Relaxed structures from a DFT study of O at the (10-11)[1-210] symmetric tilt grain boundary in hcp Ru

They can include metastable forms and reference structures, such as a clean host or a free molecule. Learned potentials proposed many of the starting structures, and made any amorphous part.

A periodic cell (1 O and 140 Ru atoms), relaxed in r2SCAN with the first 20 atoms held:
141
Lattice="6.7603 -4.8633 0 6.7603 4.8633 0 0 0 28.8611" pbc="T T T"
Ru 6.084 -2.667 0
Ru 8.788 -2.667 0
Ru 2.028 -0.428 0
Ru 4.732 -0.428 0
Ru 7.436 -0.428 0
Ru 10.14 -0.428 0
Ru 12.844 -0.428 0
Ru 4.732 2.196 0
Ru 7.436 2.196 0
Ru 10.14 2.196 0
Ru 7.436 -4.095 1.885
Ru 3.38 0.768 1.885
Ru 6.084 0.768 1.885
Ru 8.788 0.768 1.885
Ru 11.492 0.768 1.885
Ru 7.436 -4.095 26.977
Ru 3.38 0.768 26.977
Ru 6.084 0.768 26.977
Ru 8.788 0.768 26.977
Ru 11.492 0.768 26.977
Ru 4.731 -1.52 2.271
Ru 7.434 -1.52 2.271
Ru 10.138 -1.52 2.27
Ru 6.083 3.344 2.27
Ru 8.787 3.344 2.27
Ru 6.084 -3.014 3.963
Ru 8.787 -3.013 3.963
Ru 4.732 1.852 3.963
Ru 7.435 1.852 3.963
Ru 10.141 1.851 3.963
Ru 0.675 -0.396 4.286
Ru 3.38 -0.395 4.285
Ru 6.083 -0.397 4.285
Ru 8.787 -0.395 4.285
Ru 11.492 -0.396 4.286
Ru 4.73 -1.886 6
Ru 7.437 -1.886 6
Ru 10.14 -1.885 5.997
Ru 6.083 2.979 6.002
Ru 8.787 2.978 5.997
Ru 6.083 -4.13 6.344
Ru 2.028 0.733 6.341
Ru 4.733 0.737 6.343
Ru 7.432 0.737 6.343
Ru 10.137 0.733 6.341
Ru 3.381 -0.759 8.031
Ru 6.083 -0.755 8.035
Ru 8.784 -0.759 8.032
Ru 11.489 -0.761 8.05
Ru 7.437 4.103 8.05
Ru 4.731 -3.005 8.39
Ru 7.433 -3.005 8.39
Ru 3.378 1.861 8.386
Ru 6.082 1.857 8.399
Ru 8.787 1.861 8.387
Ru 12.842 0.349 10.092
Ru 2.029 0.369 10.105
Ru 4.724 0.375 10.108
Ru 7.44 0.375 10.109
Ru 10.135 0.369 10.104
Ru 3.358 -1.87 10.401
Ru 6.082 -1.87 10.358
Ru 8.805 -1.87 10.401
Ru 4.732 2.982 10.447
Ru 7.431 2.983 10.447
Ru 7.524 -3.409 12.088
Ru 3.366 1.501 12.139
Ru 8.798 1.501 12.139
Ru 11.4 1.453 12.087
Ru 6.082 1.511 12.157
Ru 2.044 -0.781 12.542
Ru 10.118 -0.78 12.542
Ru 4.682 -0.742 12.496
Ru 7.48 -0.741 12.496
Ru 6.081 4.077 12.552
O 6.082 -2.234 12.941
Ru 0.677 0.407 14.443
Ru 3.387 0.408 14.438
Ru 6.081 0.385 14.449
Ru 8.775 0.409 14.439
Ru 11.484 0.407 14.443
Ru 4.738 2.643 14.435
Ru 7.424 2.643 14.434
Ru 3.367 -2.216 14.491
Ru 8.795 -2.217 14.492
Ru 6.082 -2.215 14.874
Ru 2.024 -0.754 16.337
Ru 10.137 -0.754 16.337
Ru 6.08 4.094 16.328
Ru 4.696 -0.742 16.399
Ru 7.465 -0.742 16.4
Ru 3.368 1.531 16.725
Ru 6.082 1.528 16.727
Ru 8.796 1.531 16.725
Ru 4.708 -3.358 16.75
Ru 7.455 -3.358 16.75
Ru 3.378 -1.862 18.446
Ru 6.082 -1.855 18.446
Ru 8.786 -1.863 18.446
Ru 4.728 3.004 18.431
Ru 7.435 3.004 18.431
Ru 2.036 0.378 18.767
Ru 4.729 0.391 18.764
Ru 7.434 0.392 18.764
Ru 10.128 0.378 18.768
Ru 12.842 0.38 18.759
Ru 4.73 -2.993 20.471
Ru 7.434 -2.993 20.471
Ru 3.38 1.874 20.476
Ru 6.081 1.878 20.473
Ru 8.784 1.874 20.476
Ru 3.38 -0.747 20.822
Ru 6.083 -0.744 20.821
Ru 8.785 -0.747 20.822
Ru 11.491 -0.748 20.815
Ru 7.434 4.115 20.816
Ru 6.083 -4.118 22.515
Ru 2.027 0.746 22.517
Ru 4.731 0.748 22.519
Ru 7.434 0.748 22.519
Ru 10.138 0.746 22.518
Ru 4.732 -1.875 22.862
Ru 7.435 -1.875 22.862
Ru 10.139 -1.874 22.865
Ru 6.083 2.99 22.865
Ru 8.788 2.989 22.864
Ru 0.676 -0.388 24.578
Ru 3.38 -0.388 24.576
Ru 6.084 -0.389 24.576
Ru 8.787 -0.388 24.577
Ru 11.491 -0.388 24.577
Ru 6.083 -3.007 24.898
Ru 8.787 -3.006 24.898
Ru 4.732 1.857 24.898
Ru 7.435 1.857 24.898
Ru 10.14 1.857 24.898
Ru 4.731 -1.519 26.592
Ru 7.435 -1.519 26.592
Ru 10.139 -1.518 26.591
Ru 6.083 3.345 26.592
Ru 8.787 3.345 26.591

A periodic cell (1 O and 140 Ru atoms), relaxed in r2SCAN with the first 20 atoms held:
141
Lattice="6.7603 -4.8633 0 6.7603 4.8633 0 0 0 28.8611" pbc="T T T"
Ru 6.084 -2.667 0
Ru 8.788 -2.667 0
Ru 2.028 -0.428 0
Ru 4.732 -0.428 0
Ru 7.436 -0.428 0
Ru 10.14 -0.428 0
Ru 12.844 -0.428 0
Ru 4.732 2.196 0
Ru 7.436 2.196 0
Ru 10.14 2.196 0
Ru 7.436 -4.095 1.885
Ru 3.38 0.768 1.885
Ru 6.084 0.768 1.885
Ru 8.788 0.768 1.885
Ru 11.492 0.768 1.885
Ru 7.436 -4.095 26.977
Ru 3.38 0.768 26.977
Ru 6.084 0.768 26.977
Ru 8.788 0.768 26.977
Ru 11.492 0.768 26.977
Ru 4.731 -1.516 2.271
Ru 7.435 -1.517 2.272
Ru 10.138 -1.516 2.272
Ru 6.082 3.346 2.271
Ru 8.787 3.346 2.271
Ru 6.084 -3.004 3.966
Ru 8.788 -3.004 3.966
Ru 4.732 1.86 3.965
Ru 7.436 1.86 3.964
Ru 10.14 1.86 3.965
Ru 0.675 -0.385 4.287
Ru 3.378 -0.386 4.286
Ru 6.084 -0.387 4.288
Ru 8.787 -0.387 4.287
Ru 11.492 -0.386 4.285
Ru 4.729 -1.874 5.998
Ru 7.435 -1.875 6.006
Ru 10.141 -1.873 5.998
Ru 6.083 2.995 6
Ru 8.787 2.995 6
Ru 6.082 -4.114 6.346
Ru 2.027 0.75 6.346
Ru 4.732 0.75 6.343
Ru 10.136 0.75 6.344
Ru 7.434 0.753 6.349
Ru 3.385 -0.738 8.041
Ru 6.078 -0.74 8.046
Ru 8.792 -0.74 8.047
Ru 11.485 -0.737 8.041
Ru 7.435 4.12 8.046
Ru 4.733 -2.985 8.392
Ru 7.434 -2.979 8.398
Ru 3.374 1.878 8.392
Ru 6.072 1.887 8.389
Ru 8.795 1.887 8.389
Ru 7.434 0.409 10.034
Ru 2.042 0.382 10.113
Ru 4.722 0.393 10.112
Ru 10.146 0.393 10.112
Ru 12.825 0.382 10.112
Ru 3.392 -1.863 10.436
Ru 6.078 -1.849 10.422
Ru 8.789 -1.848 10.422
Ru 4.715 3.001 10.436
Ru 7.433 3 10.434
Ru 7.434 -3.523 12.06
Ru 4.742 -3.357 12.157
Ru 3.366 1.506 12.157
Ru 6.041 1.566 12.154
Ru 8.828 1.565 12.154
Ru 7.433 -0.488 12.351
Ru 4.732 -0.76 12.534
Ru 10.133 -0.76 12.534
Ru 2.041 -0.786 12.55
Ru 6.063 4.079 12.55
O 7.434 -2.095 13.399
Ru 3.363 -2.249 14.44
Ru 3.4 0.362 14.448
Ru 6.085 0.39 14.43
Ru 8.78 0.39 14.43
Ru 11.465 0.363 14.448
Ru 4.743 2.614 14.441
Ru 0.672 0.37 14.461
Ru 7.433 2.637 14.462
Ru 5.918 -2.26 14.62
Ru 8.948 -2.26 14.622
Ru 2.022 -0.793 16.336
Ru 6.083 4.071 16.337
Ru 4.721 -0.782 16.37
Ru 7.432 -0.778 16.357
Ru 10.143 -0.782 16.37
Ru 4.728 -3.374 16.738
Ru 3.379 1.489 16.737
Ru 6.082 1.494 16.727
Ru 8.785 1.494 16.727
Ru 7.434 -3.377 16.758
Ru 3.381 -1.883 18.435
Ru 6.081 -1.882 18.438
Ru 8.786 -1.883 18.438
Ru 4.725 2.98 18.436
Ru 7.433 2.983 18.431
Ru 7.433 0.364 18.75
Ru 2.029 0.361 18.754
Ru 4.737 0.361 18.77
Ru 10.129 0.361 18.771
Ru 12.837 0.361 18.755
Ru 4.728 -3.011 20.469
Ru 7.433 -3.01 20.471
Ru 3.378 1.852 20.469
Ru 6.085 1.858 20.472
Ru 8.781 1.858 20.471
Ru 3.377 -0.765 20.817
Ru 6.084 -0.764 20.818
Ru 8.785 -0.763 20.817
Ru 11.491 -0.765 20.817
Ru 7.434 4.097 20.816
Ru 6.083 -4.131 22.514
Ru 2.025 0.733 22.514
Ru 4.73 0.734 22.516
Ru 7.434 0.735 22.517
Ru 10.138 0.733 22.516
Ru 4.732 -1.887 22.861
Ru 7.435 -1.887 22.861
Ru 10.138 -1.887 22.861
Ru 6.083 2.976 22.862
Ru 8.788 2.977 22.861
Ru 0.675 -0.396 24.575
Ru 3.38 -0.397 24.575
Ru 6.083 -0.397 24.575
Ru 8.787 -0.397 24.575
Ru 11.491 -0.397 24.575
Ru 6.083 -3.014 24.897
Ru 8.788 -3.014 24.897
Ru 4.731 1.85 24.897
Ru 7.435 1.85 24.898
Ru 10.14 1.85 24.897
Ru 4.73 -1.521 26.591
Ru 7.435 -1.521 26.591
Ru 10.139 -1.521 26.591
Ru 6.082 3.342 26.591
Ru 8.787 3.342 26.591

A periodic cell (1 O and 140 Ru atoms), relaxed in r2SCAN with the first 20 atoms held:
141
Lattice="6.7603 -4.8633 0 6.7603 4.8633 0 0 0 28.8611" pbc="T T T"
Ru 6.084 -2.667 0
Ru 8.788 -2.667 0
Ru 2.028 -0.428 0
Ru 4.732 -0.428 0
Ru 7.436 -0.428 0
Ru 10.14 -0.428 0
Ru 12.844 -0.428 0
Ru 4.732 2.196 0
Ru 7.436 2.196 0
Ru 10.14 2.196 0
Ru 7.436 -4.095 1.885
Ru 3.38 0.768 1.885
Ru 6.084 0.768 1.885
Ru 8.788 0.768 1.885
Ru 11.492 0.768 1.885
Ru 7.436 -4.095 26.977
Ru 3.38 0.768 26.977
Ru 6.084 0.768 26.977
Ru 8.788 0.768 26.977
Ru 11.492 0.768 26.977
Ru 4.73 -1.516 2.271
Ru 7.435 -1.517 2.27
Ru 10.138 -1.517 2.27
Ru 6.082 3.347 2.271
Ru 8.787 3.348 2.273
Ru 6.084 -3.002 3.964
Ru 8.788 -3.002 3.964
Ru 4.731 1.861 3.964
Ru 7.436 1.861 3.967
Ru 10.139 1.861 3.967
Ru 0.676 -0.388 4.289
Ru 3.378 -0.388 4.289
Ru 6.084 -0.384 4.285
Ru 8.787 -0.382 4.286
Ru 11.49 -0.384 4.286
Ru 4.736 -1.874 5.997
Ru 7.433 -1.865 5.999
Ru 10.141 -1.865 5.999
Ru 6.078 2.989 5.997
Ru 8.787 2.989 6.005
Ru 6.082 -4.113 6.342
Ru 4.73 0.75 6.342
Ru 2.026 0.759 6.342
Ru 7.434 0.752 6.348
Ru 10.139 0.752 6.348
Ru 6.072 -0.729 8.046
Ru 8.786 -0.743 8.047
Ru 11.501 -0.729 8.046
Ru 3.392 -0.74 8.053
Ru 7.421 4.123 8.052
Ru 4.725 -2.975 8.4
Ru 7.413 -2.969 8.378
Ru 3.398 1.894 8.378
Ru 6.086 1.888 8.401
Ru 8.786 1.884 8.403
Ru 2.026 0.4 9.914
Ru 4.725 0.396 10.13
Ru 7.422 0.375 10.125
Ru 10.149 0.374 10.125
Ru 12.846 0.395 10.13
Ru 6.051 -1.843 10.434
Ru 8.785 -1.842 10.439
Ru 4.759 3.019 10.434
Ru 3.368 -1.881 10.451
Ru 7.442 2.982 10.451
O 2.025 0.522 11.83
Ru 8.786 1.388 12.117
Ru 4.715 -3.374 12.15
Ru 7.288 -3.207 12.233
Ru 6.096 1.489 12.15
Ru 3.523 1.656 12.235
Ru 4.727 -0.798 12.57
Ru 7.414 -0.747 12.571
Ru 10.155 -0.748 12.57
Ru 6.082 4.066 12.57
Ru 2.024 -1.14 12.763
Ru 3.415 -2.267 14.538
Ru 6.096 -2.237 14.481
Ru 8.785 -2.242 14.493
Ru 0.676 0.362 14.457
Ru 3.373 0.362 14.457
Ru 6.066 0.394 14.459
Ru 8.785 0.389 14.458
Ru 11.503 0.393 14.459
Ru 4.713 2.626 14.482
Ru 7.395 2.595 14.538
Ru 7.429 -0.796 16.346
Ru 10.14 -0.796 16.346
Ru 2.023 -0.785 16.37
Ru 4.724 -0.795 16.357
Ru 6.085 4.069 16.357
Ru 4.739 -3.38 16.749
Ru 7.433 -3.375 16.728
Ru 3.378 1.488 16.728
Ru 8.786 1.494 16.746
Ru 6.072 1.484 16.75
Ru 3.377 -1.886 18.438
Ru 6.083 -1.883 18.434
Ru 8.785 -1.88 18.43
Ru 4.727 2.981 18.434
Ru 7.433 2.977 18.438
Ru 2.025 0.362 18.761
Ru 4.726 0.362 18.759
Ru 7.433 0.361 18.759
Ru 10.138 0.361 18.759
Ru 12.844 0.361 18.76
Ru 4.73 -3.01 20.471
Ru 7.434 -3.008 20.471
Ru 3.376 1.855 20.471
Ru 6.081 1.854 20.471
Ru 8.786 1.854 20.471
Ru 3.377 -0.765 20.818
Ru 6.081 -0.766 20.817
Ru 8.786 -0.767 20.817
Ru 11.491 -0.766 20.817
Ru 7.435 4.098 20.818
Ru 6.083 -4.13 22.516
Ru 2.026 0.735 22.516
Ru 4.73 0.733 22.515
Ru 7.434 0.732 22.515
Ru 10.139 0.732 22.515
Ru 4.731 -1.887 22.862
Ru 7.435 -1.888 22.861
Ru 10.139 -1.887 22.861
Ru 6.083 2.976 22.862
Ru 8.787 2.976 22.862
Ru 0.675 -0.397 24.576
Ru 3.379 -0.397 24.576
Ru 6.083 -0.397 24.575
Ru 8.788 -0.396 24.575
Ru 11.491 -0.397 24.575
Ru 6.083 -3.014 24.898
Ru 8.787 -3.013 24.897
Ru 4.731 1.85 24.898
Ru 7.435 1.85 24.897
Ru 10.139 1.85 24.897
Ru 4.731 -1.521 26.591
Ru 7.435 -1.521 26.591
Ru 10.139 -1.521 26.591
Ru 6.083 3.342 26.591
Ru 8.787 3.342 26.591

A periodic cell (1 O and 140 Ru atoms), relaxed in r2SCAN with the first 20 atoms held:
141
Lattice="6.7603 -4.8633 0 6.7603 4.8633 0 0 0 28.8611" pbc="T T T"
Ru 6.084 -2.667 0
Ru 8.788 -2.667 0
Ru 2.028 -0.428 0
Ru 4.732 -0.428 0
Ru 7.436 -0.428 0
Ru 10.14 -0.428 0
Ru 12.844 -0.428 0
Ru 4.732 2.196 0
Ru 7.436 2.196 0
Ru 10.14 2.196 0
Ru 7.436 -4.095 1.885
Ru 3.38 0.768 1.885
Ru 6.084 0.768 1.885
Ru 8.788 0.768 1.885
Ru 11.492 0.768 1.885
Ru 7.436 -4.095 26.977
Ru 3.38 0.768 26.977
Ru 6.084 0.768 26.977
Ru 8.788 0.768 26.977
Ru 11.492 0.768 26.977
Ru 4.73 -1.515 2.272
Ru 7.434 -1.516 2.272
Ru 10.139 -1.516 2.272
Ru 6.083 3.348 2.272
Ru 8.787 3.348 2.272
Ru 6.083 -3 3.966
Ru 8.788 -3 3.966
Ru 4.732 1.863 3.966
Ru 7.435 1.863 3.966
Ru 10.14 1.863 3.966
Ru 0.675 -0.382 4.287
Ru 3.379 -0.381 4.287
Ru 6.083 -0.383 4.287
Ru 8.787 -0.382 4.287
Ru 11.491 -0.383 4.287
Ru 4.732 -1.865 6.001
Ru 7.436 -1.866 6.004
Ru 10.139 -1.866 6.004
Ru 6.082 2.998 6.001
Ru 8.787 2.998 6.001
Ru 6.083 -4.108 6.348
Ru 2.026 0.755 6.348
Ru 4.729 0.756 6.348
Ru 7.434 0.758 6.346
Ru 10.138 0.758 6.346
Ru 3.38 -0.734 8.049
Ru 6.082 -0.732 8.044
Ru 8.787 -0.729 8.045
Ru 11.491 -0.733 8.044
Ru 7.433 4.13 8.049
Ru 4.729 -2.975 8.39
Ru 7.433 -2.978 8.395
Ru 3.378 1.885 8.395
Ru 6.083 1.888 8.39
Ru 8.785 1.895 8.39
Ru 2.025 0.4 10.11
Ru 4.735 0.4 10.109
Ru 7.433 0.404 10.105
Ru 10.138 0.404 10.104
Ru 12.836 0.4 10.109
Ru 3.381 -1.841 10.432
Ru 6.089 -1.846 10.422
Ru 8.785 -1.844 10.43
Ru 4.722 3.016 10.422
Ru 7.429 3.022 10.431
Ru 4.742 -3.312 12.135
Ru 7.434 -3.331 12.12
Ru 3.378 1.533 12.12
Ru 8.786 1.548 12.116
Ru 6.069 1.551 12.136
Ru 2.024 -0.746 12.523
Ru 4.714 -0.74 12.525
Ru 7.384 -0.714 12.469
Ru 10.185 -0.714 12.469
Ru 6.094 4.123 12.525
Ru 8.785 -1.982 14.135
Ru 3.393 -2.201 14.418
Ru 6.065 -2.174 14.367
Ru 0.631 0.39 14.433
Ru 3.416 0.389 14.433
Ru 6.066 0.424 14.428
Ru 11.503 0.425 14.428
Ru 8.784 0.467 14.412
Ru 4.743 2.689 14.366
Ru 7.415 2.662 14.418
O 8.786 -3.341 15.496
Ru 2.024 -0.889 16.329
Ru 4.757 -0.833 16.325
Ru 7.43 -0.774 16.305
Ru 10.138 -0.773 16.305
Ru 6.051 4.03 16.325
Ru 6.09 1.462 16.742
Ru 8.786 1.474 16.719
Ru 11.482 1.463 16.742
Ru 7.293 -3.385 16.807
Ru 3.518 1.479 16.807
Ru 3.372 -1.886 18.426
Ru 6.07 -1.881 18.443
Ru 8.785 -1.884 18.423
Ru 4.74 2.982 18.443
Ru 7.438 2.976 18.426
Ru 7.437 0.352 18.74
Ru 10.132 0.352 18.74
Ru 2.025 0.351 18.766
Ru 4.734 0.355 18.759
Ru 12.836 0.354 18.759
Ru 4.726 -3.016 20.471
Ru 7.434 -3.013 20.47
Ru 6.084 1.848 20.47
Ru 8.785 1.844 20.462
Ru 3.376 1.85 20.471
Ru 3.379 -0.771 20.814
Ru 6.088 -0.776 20.827
Ru 8.786 -0.779 20.811
Ru 11.484 -0.777 20.827
Ru 7.433 4.092 20.814
Ru 6.081 -4.137 22.513
Ru 2.026 0.725 22.512
Ru 4.732 0.726 22.513
Ru 7.438 0.73 22.516
Ru 10.134 0.731 22.516
Ru 4.731 -1.892 22.86
Ru 7.436 -1.891 22.862
Ru 10.138 -1.891 22.862
Ru 6.083 2.971 22.86
Ru 8.787 2.971 22.858
Ru 0.675 -0.401 24.573
Ru 3.379 -0.401 24.573
Ru 6.083 -0.399 24.575
Ru 8.787 -0.399 24.576
Ru 11.491 -0.399 24.575
Ru 6.085 -3.017 24.896
Ru 8.787 -3.017 24.896
Ru 4.73 1.846 24.896
Ru 7.435 1.847 24.897
Ru 10.139 1.847 24.897
Ru 4.731 -1.522 26.59
Ru 7.435 -1.522 26.591
Ru 10.138 -1.522 26.591
Ru 6.081 3.341 26.591
Ru 8.787 3.341 26.59

A periodic cell (1 O and 139 Ru atoms), relaxed in r2SCAN with the first 20 atoms held:
140
Lattice="6.7603 -4.8633 0 6.7603 4.8633 0 0 0 28.8611" pbc="T T T"
Ru 6.084 -2.667 0
Ru 8.788 -2.667 0
Ru 2.028 -0.428 0
Ru 4.732 -0.428 0
Ru 7.436 -0.428 0
Ru 10.14 -0.428 0
Ru 12.844 -0.428 0
Ru 4.732 2.196 0
Ru 7.436 2.196 0
Ru 10.14 2.196 0
Ru 7.436 -4.095 1.885
Ru 3.38 0.768 1.885
Ru 6.084 0.768 1.885
Ru 8.788 0.768 1.885
Ru 11.492 0.768 1.885
Ru 7.436 -4.095 26.977
Ru 3.38 0.768 26.977
Ru 6.084 0.768 26.977
Ru 8.788 0.768 26.977
Ru 11.492 0.768 26.977
Ru 4.73 -1.521 2.277
Ru 7.435 -1.52 2.277
Ru 10.139 -1.521 2.277
Ru 6.083 3.343 2.278
Ru 8.786 3.343 2.278
Ru 6.083 -3.015 3.975
Ru 8.787 -3.015 3.975
Ru 4.731 1.848 3.978
Ru 10.14 1.849 3.978
Ru 7.435 1.851 3.976
Ru 0.674 -0.397 4.297
Ru 3.379 -0.398 4.297
Ru 6.083 -0.398 4.298
Ru 8.787 -0.398 4.299
Ru 11.49 -0.398 4.298
Ru 4.731 -1.89 6.017
Ru 7.434 -1.881 6.016
Ru 10.139 -1.89 6.018
Ru 6.077 2.972 6.018
Ru 8.792 2.972 6.017
Ru 6.082 -4.131 6.364
Ru 2.025 0.733 6.365
Ru 4.729 0.728 6.364
Ru 7.434 0.741 6.36
Ru 10.138 0.728 6.364
Ru 3.367 -0.754 8.087
Ru 6.085 -0.776 8.071
Ru 8.783 -0.776 8.071
Ru 11.5 -0.753 8.086
Ru 7.434 4.094 8.056
Ru 4.728 -3.005 8.42
Ru 7.433 -3.035 8.415
Ru 3.378 1.859 8.419
Ru 6.082 1.851 8.412
Ru 8.784 1.85 8.411
Ru 2.038 0.326 10.121
Ru 12.828 0.327 10.12
Ru 4.738 0.354 10.133
Ru 7.432 0.387 10.125
Ru 10.129 0.354 10.134
Ru 6.047 -1.903 10.445
Ru 8.818 -1.902 10.446
Ru 3.387 -1.883 10.456
Ru 4.719 2.981 10.456
Ru 7.432 2.995 10.463
O 7.431 -2.517 11.716
Ru 6.07 1.471 12.15
Ru 8.796 1.471 12.15
Ru 4.705 -3.384 12.16
Ru 3.402 1.48 12.161
Ru 2.019 -0.828 12.552
Ru 4.723 -0.814 12.561
Ru 7.432 -0.755 12.599
Ru 10.141 -0.814 12.559
Ru 6.084 4.036 12.553
Ru 0.673 0.481 14.32
Ru 3.38 -2.198 14.449
Ru 3.369 0.424 14.414
Ru 6.073 0.426 14.437
Ru 8.791 0.426 14.437
Ru 11.494 0.425 14.414
Ru 4.724 2.665 14.448
Ru 7.432 2.676 14.409
Ru 6.059 -2.179 14.533
Ru 8.806 -2.179 14.532
Ru 4.72 -0.757 16.326
Ru 10.144 -0.757 16.326
Ru 2.004 -0.734 16.291
Ru 7.432 -0.747 16.331
Ru 6.1 4.13 16.291
Ru 4.73 -3.346 16.703
Ru 7.433 -3.335 16.693
Ru 3.377 1.518 16.703
Ru 6.081 1.541 16.711
Ru 8.786 1.541 16.71
Ru 6.081 -1.85 18.403
Ru 8.785 -1.85 18.402
Ru 3.375 -1.845 18.4
Ru 4.73 3.019 18.4
Ru 7.433 3.019 18.404
Ru 2.024 0.397 18.725
Ru 4.732 0.398 18.726
Ru 7.433 0.399 18.731
Ru 10.134 0.398 18.726
Ru 12.842 0.397 18.725
Ru 4.728 -2.982 20.445
Ru 7.433 -2.981 20.446
Ru 3.378 1.882 20.445
Ru 6.082 1.885 20.448
Ru 8.784 1.885 20.447
Ru 3.378 -0.738 20.791
Ru 6.082 -0.737 20.794
Ru 8.787 -0.737 20.794
Ru 11.49 -0.738 20.791
Ru 7.434 4.126 20.793
Ru 6.082 -4.109 22.497
Ru 2.026 0.754 22.497
Ru 4.73 0.753 22.496
Ru 7.434 0.753 22.497
Ru 10.138 0.753 22.497
Ru 4.731 -1.868 22.843
Ru 7.435 -1.869 22.843
Ru 10.139 -1.868 22.843
Ru 6.083 2.996 22.844
Ru 8.787 2.996 22.844
Ru 0.675 -0.383 24.565
Ru 3.379 -0.385 24.565
Ru 6.083 -0.384 24.564
Ru 8.787 -0.384 24.564
Ru 11.491 -0.384 24.565
Ru 6.083 -3.002 24.885
Ru 8.788 -3.002 24.885
Ru 4.731 1.861 24.886
Ru 7.435 1.862 24.886
Ru 10.139 1.861 24.886
Ru 4.73 -1.517 26.583
Ru 7.435 -1.517 26.583
Ru 10.139 -1.517 26.584
Ru 6.082 3.347 26.584
Ru 8.787 3.347 26.584

A periodic cell (1 O and 140 Ru atoms), relaxed in r2SCAN with the first 20 atoms held:
141
Lattice="6.7603 -4.8633 0 6.7603 4.8633 0 0 0 28.8611" pbc="T T T"
Ru 6.084 -2.667 0
Ru 8.788 -2.667 0
Ru 2.028 -0.428 0
Ru 4.732 -0.428 0
Ru 7.436 -0.428 0
Ru 10.14 -0.428 0
Ru 12.844 -0.428 0
Ru 4.732 2.196 0
Ru 7.436 2.196 0
Ru 10.14 2.196 0
Ru 7.436 -4.095 1.885
Ru 3.38 0.768 1.885
Ru 6.084 0.768 1.885
Ru 8.788 0.768 1.885
Ru 11.492 0.768 1.885
Ru 7.436 -4.095 26.977
Ru 3.38 0.768 26.977
Ru 6.084 0.768 26.977
Ru 8.788 0.768 26.977
Ru 11.492 0.768 26.977
Ru 4.73 -1.517 2.271
Ru 7.435 -1.517 2.271
Ru 10.139 -1.516 2.271
Ru 6.082 3.347 2.27
Ru 8.786 3.347 2.271
Ru 6.083 -3.001 3.967
Ru 8.789 -3.002 3.965
Ru 4.732 1.861 3.964
Ru 7.436 1.861 3.964
Ru 10.139 1.861 3.965
Ru 0.674 -0.383 4.286
Ru 3.38 -0.386 4.286
Ru 6.083 -0.385 4.287
Ru 8.786 -0.386 4.286
Ru 11.492 -0.384 4.286
Ru 4.732 -1.872 6.003
Ru 7.435 -1.872 6.003
Ru 10.14 -1.868 5.998
Ru 6.083 2.995 5.998
Ru 8.787 2.995 5.998
Ru 6.082 -4.113 6.345
Ru 2.025 0.753 6.346
Ru 4.731 0.753 6.344
Ru 7.434 0.753 6.344
Ru 10.14 0.753 6.347
Ru 3.375 -0.738 8.04
Ru 6.083 -0.731 8.047
Ru 8.79 -0.739 8.04
Ru 7.437 4.127 8.05
Ru 11.489 -0.736 8.051
Ru 4.728 -2.982 8.396
Ru 7.435 -2.983 8.397
Ru 3.382 1.881 8.38
Ru 6.082 1.898 8.385
Ru 8.782 1.88 8.38
Ru 2.022 0.403 10.111
Ru 4.725 0.406 10.086
Ru 7.439 0.406 10.086
Ru 10.143 0.403 10.111
Ru 12.842 0.393 10.12
Ru 3.388 -1.858 10.416
Ru 6.082 -1.862 10.442
Ru 8.776 -1.858 10.416
Ru 4.724 3.01 10.432
Ru 7.439 3.01 10.431
Ru 6.083 1.551 12.109
Ru 4.724 -3.378 12.155
Ru 7.441 -3.378 12.155
Ru 3.35 1.544 12.152
Ru 8.815 1.544 12.152
Ru 4.571 -0.707 12.377
Ru 7.591 -0.706 12.378
Ru 2.019 -0.764 12.542
Ru 10.143 -0.764 12.542
Ru 6.081 4.103 12.533
O 6.081 -1.078 13.491
Ru 3.377 -2.228 14.449
Ru 3.376 0.4 14.44
Ru 8.785 0.4 14.441
Ru 8.785 -2.228 14.451
Ru 0.714 0.344 14.451
Ru 11.447 0.344 14.451
Ru 6.08 0.556 14.497
Ru 4.703 2.655 14.462
Ru 7.459 2.654 14.464
Ru 6.081 -2.496 14.718
Ru 2.037 -0.797 16.35
Ru 10.123 -0.797 16.35
Ru 6.08 4.054 16.339
Ru 4.718 -0.776 16.365
Ru 7.442 -0.777 16.364
Ru 4.709 -3.383 16.741
Ru 7.454 -3.383 16.74
Ru 3.372 1.497 16.731
Ru 8.791 1.497 16.732
Ru 6.082 1.494 16.78
Ru 3.383 -1.886 18.436
Ru 6.081 -1.883 18.43
Ru 8.779 -1.887 18.436
Ru 4.723 2.982 18.437
Ru 7.439 2.982 18.437
Ru 2.035 0.357 18.771
Ru 4.725 0.364 18.757
Ru 7.437 0.365 18.757
Ru 10.127 0.357 18.771
Ru 12.841 0.358 18.755
Ru 4.729 -3.01 20.472
Ru 7.433 -3.01 20.471
Ru 3.379 1.854 20.473
Ru 6.081 1.853 20.469
Ru 8.783 1.854 20.473
Ru 3.377 -0.767 20.82
Ru 6.082 -0.77 20.814
Ru 8.787 -0.767 20.82
Ru 11.491 -0.764 20.818
Ru 7.433 4.099 20.818
Ru 6.082 -4.131 22.515
Ru 2.025 0.733 22.517
Ru 4.731 0.732 22.516
Ru 7.433 0.732 22.516
Ru 10.139 0.733 22.517
Ru 4.732 -1.888 22.862
Ru 7.434 -1.888 22.862
Ru 10.138 -1.887 22.862
Ru 6.083 2.975 22.863
Ru 8.787 2.976 22.862
Ru 0.675 -0.397 24.576
Ru 3.379 -0.397 24.576
Ru 6.083 -0.397 24.574
Ru 8.786 -0.397 24.576
Ru 11.49 -0.397 24.576
Ru 6.083 -3.014 24.898
Ru 8.787 -3.014 24.898
Ru 4.731 1.849 24.898
Ru 7.435 1.849 24.898
Ru 10.139 1.849 24.898
Ru 4.73 -1.522 26.592
Ru 7.435 -1.522 26.592
Ru 10.139 -1.521 26.591
Ru 6.083 3.342 26.591
Ru 8.786 3.342 26.59
